Relaxed structures from a DFT study of the gas-phase addition VOCl3 + N2H4 → V(NH2NH)(OH)Cl3

They can include metastable forms and fragments. Learned potentials proposed many of the starting structures.

A free molecule (3 Cl, 4 H, 2 N, 1 O and 1 V atoms, singlet), relaxed in ωB97X-D3(BJ):
11
pbc="F F F"
V 0.011 0.568 0.393
Cl 2.203 0.869 0.76
Cl -0.142 2.76 0.861
Cl -1.506 0.18 1.942
N 0.658 -1.218 0.373
H 1.467 -1.383 -0.22
N -0.534 -1.318 -0.262
H -1.271 -1.762 0.276
H -0.571 -1.407 -1.273
O -0.262 0.895 -1.313
H -0.055 1.816 -1.538

The reactants' complex (3 Cl, 4 H, 2 N, 1 O and 1 V atoms, singlet), relaxed in ωB97X-D3(BJ):
11
pbc="F F F"
V 1.246 0.286 -0.194
Cl 1.761 -0.166 1.911
Cl 3.151 1.219 -0.635
Cl 0.041 1.864 -1.173
O 1.224 -1.003 -1.026
N -0.711 -0.199 0.631
H -0.585 -0.981 1.27
H -1.038 0.57 1.212
N -1.786 -0.543 -0.262
H -1.877 0.252 -0.891
H -1.428 -1.299 -0.842
